Relaxed structures: GaAs0.875P0.125/Al0.5Ga0.5As0.4375P0.5625 on GaAs(110)

Each layer is strained to the substrate's lattice, and an alloy is one quasirandom cell.

Bulk Al0.5Ga0.5As0.4375P0.5625, strained in its (110) plane (8 Al, 7 As, 8 Ga and 9 P atoms), relaxed in r2SCAN+rVV10:
32
Lattice="7.9917 0 0 0 11.302 0 0 0 7.7525" pbc="T T T"
P 2.011 4.273 0.984
P 5.98 4.278 0.985
Al 0.005 5.603 1.017
Al 3.99 5.641 0.974
P 2.014 9.872 0.984
P 5.976 9.873 0.982
Al 0.008 11.2 0.973
Ga 3.985 11.253 1.017
As 0.007 1.435 2.879
P 3.991 1.433 2.882
Ga 2.05 2.848 2.9
Al 5.943 2.818 2.859
P 0.007 7.066 2.884
P 3.987 7.062 2.886
Ga 2.003 8.421 2.859
Ga 5.988 8.415 2.868
Ga 3.995 0.034 4.793
P 2.012 4.272 4.831
As 5.982 4.274 4.831
Al 0.046 5.657 4.792
Ga 3.952 5.696 4.84
As 2.013 9.878 4.832
As 5.978 9.878 4.836
Ga 0 11.294 4.843
As 0.009 1.434 6.815
As 3.988 1.435 6.805
Al 2.001 2.895 6.791
Al 5.993 2.859 6.833
As 0.008 7.066 6.801
P 3.988 7.059 6.805
Ga 2.053 8.462 6.832
Al 5.94 8.451 6.828

A superlattice of the two layers (16 Al, 42 As, 48 Ga and 22 P atoms), relaxed in r2SCAN:
128
Lattice="7.9917 0 0 0 11.302 0 0 0 31.367" pbc="T T T"
Ga 3.995 0.009 1.011
As 2.003 4.262 1.002
As 5.988 4.266 1.005
Ga 0 5.676 1.025
Ga 3.996 5.699 0.969
As 2.005 9.887 1.009
As 5.987 9.883 1.011
Ga 0.001 11.3 0.994
As 4.005 1.411 3.017
As 7.981 1.408 2.991
Ga 2.001 2.818 2.991
Ga 5.99 2.839 2.99
As 4.006 7.097 2.986
As 7.981 7.096 3.023
Ga 2.002 8.495 3.015
Ga 5.988 8.541 3.062
Ga 4.04 0.015 5.037
As 2.006 4.232 4.982
As 5.985 4.234 4.99
Ga 0 5.642 4.992
Ga 3.995 5.656 4.96
As 2.004 9.925 4.994
P 5.984 9.921 5.002
Ga 7.943 11.28 4.982
As 4.002 7.087 6.943
Ga 5.992 8.521 6.924
P 4.003 1.414 6.968
As 7.984 1.421 6.954
Ga 2.045 2.788 6.96
Ga 5.946 2.796 6.97
As 7.984 7.088 6.957
Ga 1.997 8.487 6.964
Ga 3.998 0.042 8.909
Ga 7.989 0.007 8.938
As 2.005 4.24 8.945
As 5.985 4.243 8.944
Ga 4 5.672 8.94
Ga 7.985 5.66 8.94
As 2.005 9.913 8.945
As 5.985 9.91 8.945
As 4.003 1.415 10.94
As 7.983 1.416 10.929
Ga 2 2.824 10.948
Ga 5.991 2.836 10.937
As 4.001 7.088 10.936
As 7.983 7.088 10.939
Ga 2.003 8.497 10.942
Ga 5.985 8.53 10.981
As 2.005 4.234 12.942
As 5.986 4.236 12.936
Ga 0 5.656 12.925
Ga 3.995 5.662 12.916
As 2.003 9.919 12.929
P 5.985 9.915 12.923
Ga 7.943 11.282 12.905
Ga 4.04 0.013 12.956
P 4.005 1.396 14.901
As 7.982 1.397 14.896
Ga 2.044 2.785 14.927
Ga 5.947 2.801 14.927
As 4.006 7.083 14.903
As 7.982 7.085 14.905
Ga 2.003 8.496 14.912
Ga 5.989 8.539 14.867
P 2.013 4.236 16.824
P 5.98 4.237 16.823
Al 7.99 5.574 16.842
P 2.014 9.889 16.824
P 5.979 9.889 16.819
Al 0.005 11.199 16.829
Ga 3.993 11.276 16.821
Al 3.998 5.593 16.857
As 0.009 1.431 18.73
P 3.99 1.428 18.712
Ga 2.049 2.843 18.749
Al 5.946 2.803 18.708
P 0.01 7.047 18.708
P 3.987 7.044 18.738
Ga 2.006 8.411 18.685
Ga 5.987 8.398 18.685
Ga 3.996 0.022 20.62
Al 0.046 5.65 20.629
P 2.012 4.267 20.676
As 5.983 4.27 20.671
Ga 3.952 5.689 20.694
As 2.014 9.863 20.664
As 5.978 9.862 20.661
Ga 0.001 11.277 20.683
As 3.99 1.423 22.634
Al 2.001 2.882 22.626
As 0.006 7.057 22.637
As 0.009 1.422 22.653
Al 5.994 2.848 22.666
P 3.99 7.052 22.653
Al 5.942 8.443 22.662
Ga 2.052 8.452 22.667
P 2.011 4.263 24.565
P 5.981 4.265 24.57
Al 0.004 5.592 24.602
Al 3.992 5.629 24.565
P 2.013 9.862 24.571
P 5.979 9.862 24.569
Al 0.007 11.191 24.566
Ga 3.987 11.24 24.601
Al 5.945 2.806 26.442
Ga 2.004 8.407 26.443
As 0.006 1.422 26.475
P 3.992 1.421 26.467
Ga 2.05 2.835 26.474
P 0.008 7.053 26.473
P 3.989 7.051 26.474
Ga 5.99 8.403 26.455
Ga 3.995 0.023 28.383
P 2.013 4.265 28.397
As 5.981 4.269 28.407
Al 0.047 5.638 28.378
Ga 3.951 5.684 28.426
As 2.015 9.868 28.413
As 5.976 9.866 28.425
Ga 0.001 11.273 28.439
Al 2 2.882 30.338
As 0.011 1.441 30.39
As 3.986 1.441 30.384
Al 5.992 2.839 30.387
As 0.01 7.061 30.376
P 3.987 7.054 30.381
Ga 2.049 8.443 30.403
Al 5.946 8.422 30.403
